Relaxed crystal structures

LiBO2 (Cc), relaxed in r2SCAN:
{"group": "Cc", "cell": {"a": 13.694, "b": 5.887, "c": 4.448, "beta": 106.75}, "sites": [["Li", "4a", 0.9977, 0.3739, 0.282], ["Li", "4a", 0.1637, 0.1256, 0.4846], ["Li", "4a", 0.329, 0.3733, 0.5055], ["B", "4a", 0.0002, 0.8755, 0.2811], ["B", "4a", 0.167, 0.6256, 0.487], ["B", "4a", 0.3339, 0.8748, 0.5156], ["O", "4a", 0.9741, 0.9213, 0.5779], ["O", "4a", 0.1111, 0.8299, 0.3387], ["O", "4a", 0.1405, 0.5792, 0.7834], ["O", "4a", 0.2783, 0.6692, 0.5602], ["O", "4a", 0.3073, 0.9214, 0.1721], ["O", "4a", 0.4448, 0.8308, 0.6386]]}
